Relaxed structures: Al0.375Ga0.625As/In0.625Ga0.375As0.5P0.5 on GaAs(001)

Each layer is strained to the substrate's lattice, and an alloy is one quasirandom cell.

A superlattice of the two layers (Al9As36Ga26In13P12), relaxed in r2SCAN:
96
Lattice="7.9917 0 0 0 7.9917 0 0 0 34.9336" pbc="T T T"
Al 7.962 0.013 0.637
Ga 7.971 3.976 0.641
Ga 4.028 0.055 0.656
Ga 4.014 3.938 0.697
As 1.993 0.01 2.043
As 6.003 0.032 2.105
As 1.984 3.98 2.069
As 6.007 3.961 2.113
Al 1.99 1.989 3.501
Ga 2 5.996 3.473
Ga 5.992 5.992 3.49
Al 6.002 1.994 3.554
As 3.983 1.993 4.935
As 0.004 5.996 4.919
As 3.991 5.997 4.918
As 0.013 1.993 4.952
Al 0.004 4.002 6.352
Ga 3.991 4 6.352
Al 0.003 7.984 6.36
Al 3.991 7.989 6.36
As 1.998 3.999 7.779
As 5.993 3.998 7.774
As 1.996 7.986 7.78
As 5.994 7.988 7.774
Ga 1.998 1.998 9.203
Ga 5.992 1.997 9.204
Ga 1.998 5.992 9.205
Ga 5.992 5.993 9.205
As 0.001 1.999 10.632
As 3.993 1.988 10.63
As 0.002 5.99 10.626
As 3.992 6.004 10.622
Ga 3.992 4.004 12.025
Al 0.006 7.984 12.045
Ga 0.002 4 12.061
Ga 3.989 7.985 12.072
As 2.021 3.995 13.475
As 5.969 4.002 13.457
As 1.98 7.99 13.503
As 6.011 7.984 13.47
Al 2.008 2.011 14.918
Al 5.98 2.002 14.867
Ga 2.001 5.977 14.926
Ga 5.988 5.987 14.903
As 4.022 1.93 16.312
As 7.963 2.115 16.268
As 7.979 5.885 16.333
As 4.006 6.063 16.35
Ga 4.032 0.018 17.831
In 7.971 0.03 17.794
In 4.057 3.981 17.915
Ga 7.929 3.963 17.865
As 2.085 0.106 19.281
As 1.878 3.895 19.33
As 5.926 0.003 19.38
P 6.117 3.986 19.409
Ga 1.981 1.978 20.829
Ga 6.018 2.026 20.789
In 1.934 6.02 20.8
Ga 6.06 5.957 20.765
P 4.008 2.027 22.092
P 7.979 1.91 22.184
As 4.103 5.963 22.195
P 7.88 6.085 22.274
Ga 7.92 0.023 23.647
In 4.052 0.069 23.704
In 7.973 3.977 23.704
In 4.004 3.922 23.759
As 1.87 0.019 25.146
P 6.118 0.037 25.167
P 1.986 3.979 25.252
P 5.999 3.978 25.272
In 6.02 6.029 26.733
In 1.929 2.019 26.834
In 6.06 1.981 26.779
In 1.977 5.977 26.784
As 4.024 1.896 28.372
P 7.958 2.109 28.418
As 7.973 5.877 28.443
As 4.016 6.106 28.396
Ga 4.03 0.021 29.913
In 7.977 0.056 29.86
Ga 7.921 3.924 29.919
In 4.069 3.987 29.907
As 1.907 3.883 31.341
As 2.085 0.111 31.364
P 6.09 3.977 31.447
As 5.931 0.007 31.455
Ga 6.047 5.939 32.81
In 1.947 5.986 32.83
Ga 2.004 2.007 32.887
Ga 5.997 2.041 32.854
P 4.009 2.024 34.216
P 7.985 1.99 34.212
As 4.095 5.966 34.277
P 7.887 5.993 34.295
